Relaxed structures: P2/c LuTaO4(11-1) on Pnnm CaBr2(010)

2 cells of LuTaO4(11-1) on 3 of CaBr2(010), with [101] along [100]; the film is strained by −0.8% and −3.9% in the plane and +2.6% along its normal. The learned potential PET-MAD placed the film on the substrate, for up to three pairs of terminations. DFT then relaxed up to 6 Å on each side of the interface, with the rest of the substrate held and the rest of the film rigid, and the same atoms of each slab alone.

The interface (36 Br, 18 Ca, 24 Lu, 96 O and 24 Ta atoms), relaxed in r2SCAN+rVV10:
198
Lattice="0 6.5956 0 -12.9992 0 0 0 0 53.76" pbc="T T F"
Br -12.993 4.556 7.397
Br -8.66 4.556 7.397
Br -4.327 4.556 7.397
Ca -10.828 3.348 8.708
Ca -6.495 3.348 8.708
Ca -2.162 3.348 8.708
Br -12.995 1.597 9.67
Br -8.662 1.597 9.67
Br -4.329 1.597 9.67
Br -10.831 4.977 11.037
Br -6.498 4.977 11.037
Br -2.165 4.977 11.037
Ca -12.998 6.592 12.064
Ca -8.665 6.592 12.064
Ca -4.332 6.592 12.064
Br -10.833 1.485 13.256
Br -6.5 1.485 13.256
Br -2.167 1.485 13.256
Br -8.666 4.783 14.305
Br -4.333 4.783 14.305
Br 0 4.783 14.305
Ca -10.833 3.298 15.504
Ca -6.5 3.298 15.504
Ca -2.167 3.298 15.504
Br -8.666 1.812 16.704
Br -4.333 1.812 16.704
Br 0 1.812 16.704
Br -10.833 5.11 17.753
Br -6.5 5.11 17.753
Br -2.167 5.11 17.753
Ca -8.666 0 18.952
Ca -4.333 0 18.952
Ca 0 0 18.952
Br -10.833 1.485 20.152
Br -6.5 1.485 20.152
Br -2.167 1.485 20.152
Br -8.666 4.783 21.201
Br -4.333 4.783 21.201
Br 0 4.783 21.201
Ca -10.783 3.249 22.32
Ca -2.207 3.307 22.419
Ca -6.503 3.342 22.502
Br -8.672 1.542 23.247
Br -12.975 1.617 23.179
Br -4.346 1.825 23.648
Br -10.649 4.599 24.827
Br -2.379 5 24.823
Br -6.184 5.351 24.844
Ca -12.926 6.275 25.217
Ca -8.63 6.54 25.734
Ca -4.195 0.552 26.291
Br -1.536 1.681 26.42
Br -11.026 1.235 26.549
Br -7.328 2.369 26.459
O -8.554 6.585 28.015
O -5.18 1.463 28.305
O -2.768 3.596 28.318
O -3.246 6.433 28.332
O -11.808 4.771 28.377
O -9.302 3.409 28.496
O -5.751 5.23 28.792
Ta -8.22 1.654 28.97
O -12.308 2.102 29.111
O -0.704 6.444 29.221
Lu -11.487 0.114 29.269
Lu -1.486 1.887 29.305
Lu -4.841 3.341 29.33
Ta -2.029 5.042 29.263
Ta -11.014 3.465 29.37
Lu -7.923 5.007 29.393
Ta -4.805 0.093 29.51
O -6.987 3.024 29.517
O -7.208 0.462 30.138
O -9.84 1.569 30.062
O -3.529 1.747 30.341
O -1.029 3.805 30.262
O -10.018 5.163 30.29
O -3.545 5.126 30.4
O -11.464 3.461 31.356
O -11.725 0.152 31.486
O -5.059 0.187 31.495
O -1.065 1.528 31.539
O -5.186 3.448 31.543
O -7.563 4.837 31.574
O -8.019 2.155 32.199
Ta -10.501 5.146 32.229
O -1.516 5.471 32.207
Ta -3.985 1.859 32.273
Lu -7.091 0.213 32.399
Lu -0.567 3.505 32.385
Lu -10.205 1.873 32.462
Ta -0.328 0.227 32.645
Lu -3.727 5.187 32.587
O -2.788 3.22 32.684
Ta -6.826 3.499 32.656
O -9.314 6.514 32.659
O -9.727 3.845 33.323
O -3.213 0.562 33.369
O -5.634 1.918 33.407
O -12.134 5.195 33.363
O -12.233 1.886 33.487
O -5.753 5.171 33.507
O -0.799 0.305 34.582
O -7.299 3.603 34.582
O -7.405 0.273 34.679
O -9.762 1.631 34.727
O -0.905 3.57 34.679
O -3.262 4.928 34.727
Ta -12.719 1.966 35.426
O -3.732 2.278 35.392
Ta -6.22 5.263 35.426
O -10.231 5.576 35.392
Lu -2.817 0.31 35.57
Lu -9.316 3.607 35.57
Lu -5.92 1.983 35.675
Lu -12.42 5.281 35.675
Ta -9.017 0.326 35.818
Ta -2.517 3.623 35.818
O -5.007 0.014 35.854
O -11.507 3.312 35.854
O -11.979 0.662 36.521
O -5.479 3.96 36.521
O -1.332 2.02 36.564
O -7.832 5.318 36.564
O -7.937 1.984 36.663
O -1.438 5.282 36.663
O -9.456 0.385 37.757
O -2.957 3.683 37.757
O -3.062 0.353 37.854
O -5.419 1.711 37.902
O -9.562 3.651 37.854
O -11.919 5.009 37.902
Ta -8.377 2.046 38.601
O -12.388 2.359 38.567
Ta -1.877 5.344 38.601
O -5.889 5.656 38.567
Lu -11.473 0.39 38.745
Lu -4.974 3.688 38.745
Lu -1.577 2.064 38.85
Lu -8.077 5.361 38.85
O -0.664 0.094 39.029
Ta -4.674 0.406 38.993
O -7.164 3.392 39.029
Ta -11.174 3.704 38.993
O -7.636 0.742 39.696
O -9.989 2.101 39.739
O -1.137 4.04 39.696
O -3.49 5.398 39.739
O -3.595 2.065 39.838
O -10.095 5.362 39.838
O -5.114 0.466 40.932
O -11.613 3.763 40.932
O -11.719 0.433 41.029
O -5.219 3.731 41.029
O -1.146 1.793 41.102
O -7.646 5.091 41.102
O -8.056 2.453 41.745
O -1.556 5.751 41.745
Ta -4.031 2.139 41.774
Ta -10.53 5.436 41.774
Lu -7.145 0.473 41.917
Lu -0.645 3.771 41.917
Lu -10.292 2.152 42.039
Lu -3.793 5.45 42.039
O -9.351 0.183 42.243
Ta -0.355 0.503 42.193
O -2.852 3.481 42.243
Ta -6.855 3.8 42.193
O -3.308 0.84 42.898
O -5.637 2.215 42.914
O -9.808 4.138 42.898
O -12.137 5.513 42.914
O -12.349 2.143 43.077
O -5.85 5.441 43.077
O -0.861 0.496 44.121
O -7.361 3.793 44.121
O -7.4 0.639 44.155
O -9.954 1.875 44.204
O -0.901 3.937 44.155
O -3.454 5.173 44.204
Lu -2.9 0.54 45.118
Ta -12.762 2.176 45.087
Lu -5.96 2.252 45.139
O -3.796 2.531 45.124
Lu -9.4 3.838 45.118
Lu -12.46 5.55 45.139
Ta -6.262 5.474 45.087
O -10.296 5.829 45.124
Ta -8.97 0.646 45.23
Ta -2.47 3.944 45.23
O -5.139 0.294 45.654
O -11.638 3.592 45.654
O -1.437 2.287 46.005
O -7.937 5.585 46.005
O -12.072 0.831 46.086
O -5.573 4.129 46.086
O -8.418 2.058 46.315
O -1.919 5.356 46.315

The strained slab of P2/c LuTaO4(11-1) alone (24 Lu, 96 O and 24 Ta atoms), relaxed in r2SCAN+rVV10:
144
Lattice="0 6.5956 0 -12.9992 0 0 0 0 32" pbc="T T F"
O -8.895 0.278 6.951
O -2.396 3.575 6.951
O -5.268 1.531 7.187
O -11.768 4.829 7.187
O -2.891 0.068 7.264
O -9.391 3.366 7.264
O -12.201 2.053 7.617
O -5.702 5.351 7.617
Ta -8.357 1.702 8.024
Ta -1.857 5 8.024
Lu -11.381 0.109 8.13
Lu -1.433 1.819 8.149
Lu -4.882 3.407 8.13
Lu -7.933 5.117 8.149
Ta -4.572 0.179 8.17
O -7.034 3.132 8.15
Ta -11.071 3.477 8.17
O -0.535 6.43 8.15
O -7.392 0.466 9.063
O -9.938 1.698 9.09
O -3.473 1.869 9.115
O -0.892 3.763 9.063
O -3.438 4.995 9.09
O -9.972 5.167 9.115
O -4.989 0.203 10.17
O -11.489 3.501 10.17
O -11.696 0.153 10.317
O -1.037 1.526 10.341
O -5.196 3.451 10.317
O -7.537 4.824 10.341
Ta -3.975 1.86 11.042
O -8 2.168 10.996
Ta -10.475 5.158 11.042
O -1.5 5.466 10.996
Lu -7.049 0.208 11.201
Lu -0.55 3.506 11.201
Lu -10.204 1.888 11.317
Lu -3.704 5.186 11.317
Ta -0.315 0.215 11.455
O -2.785 3.221 11.48
Ta -6.815 3.513 11.455
O -9.284 6.518 11.48
O -3.208 0.558 12.139
O -9.707 3.855 12.139
O -5.62 1.91 12.182
O -12.119 5.208 12.182
O -12.229 1.891 12.293
O -5.729 5.188 12.293
O -0.785 0.31 13.383
O -7.284 3.608 13.383
O -7.39 0.278 13.48
O -9.747 1.636 13.528
O -0.89 3.576 13.48
O -3.248 4.934 13.528
Ta -12.705 1.971 14.227
O -3.717 2.284 14.194
Ta -6.205 5.269 14.227
O -10.217 5.582 14.194
Lu -2.802 0.315 14.371
Lu -9.302 3.613 14.371
Lu -5.905 1.989 14.477
Lu -12.405 5.287 14.477
Ta -9.002 0.331 14.619
Ta -2.503 3.629 14.619
O -4.992 0.019 14.655
O -11.492 3.317 14.655
O -11.964 0.668 15.322
O -5.465 3.966 15.322
O -1.318 2.026 15.365
O -7.817 5.324 15.365
O -7.923 1.99 15.464
O -1.423 5.288 15.464
O -9.441 0.391 16.558
O -2.942 3.689 16.558
O -3.048 0.358 16.655
O -5.405 1.717 16.703
O -9.547 3.656 16.655
O -11.904 5.014 16.703
Ta -8.362 2.052 17.402
O -12.374 2.364 17.369
Ta -1.863 5.349 17.402
O -5.874 5.662 17.369
Lu -11.459 0.396 17.546
Lu -4.959 3.693 17.546
Lu -1.563 2.069 17.652
Lu -8.062 5.367 17.652
O -0.65 0.1 17.83
Ta -4.66 0.412 17.794
O -7.149 3.398 17.83
Ta -11.159 3.709 17.794
O -7.622 0.748 18.497
O -9.975 2.106 18.54
O -1.122 4.046 18.497
O -3.475 5.404 18.54
O -3.58 2.07 18.639
O -10.08 5.368 18.639
O -5.099 0.471 19.733
O -11.599 3.769 19.733
O -11.704 0.439 19.83
O -5.205 3.737 19.83
O -1.132 1.799 19.903
O -7.631 5.097 19.903
O -8.042 2.458 20.546
O -1.542 5.756 20.546
Ta -4.016 2.144 20.576
Ta -10.516 5.442 20.576
Lu -7.13 0.479 20.718
Lu -0.63 3.776 20.718
Lu -10.278 2.158 20.84
Lu -3.778 5.456 20.84
O -9.337 0.189 21.044
Ta -0.34 0.508 20.994
O -2.837 3.487 21.044
Ta -6.84 3.806 20.994
O -3.294 0.846 21.7
O -5.623 2.221 21.715
O -9.793 4.144 21.7
O -12.122 5.519 21.715
O -12.335 2.148 21.879
O -5.835 5.446 21.879
O -0.846 0.501 22.922
O -7.346 3.799 22.922
O -7.386 0.645 22.956
O -9.939 1.881 23.005
O -0.886 3.942 22.956
O -3.439 5.179 23.005
Lu -2.886 0.545 23.919
Ta -12.747 2.182 23.888
Lu -5.946 2.258 23.94
O -3.781 2.537 23.925
Lu -9.385 3.843 23.919
Ta -6.247 5.479 23.888
Lu -12.445 5.555 23.94
O -10.281 5.834 23.925
Ta -8.955 0.652 24.032
Ta -2.456 3.95 24.032
O -5.124 0.299 24.456
O -11.624 3.597 24.456
O -1.422 2.292 24.806
O -7.922 5.59 24.806
O -12.058 0.837 24.888
O -5.558 4.135 24.888
O -8.404 2.063 25.117
O -1.904 5.361 25.117
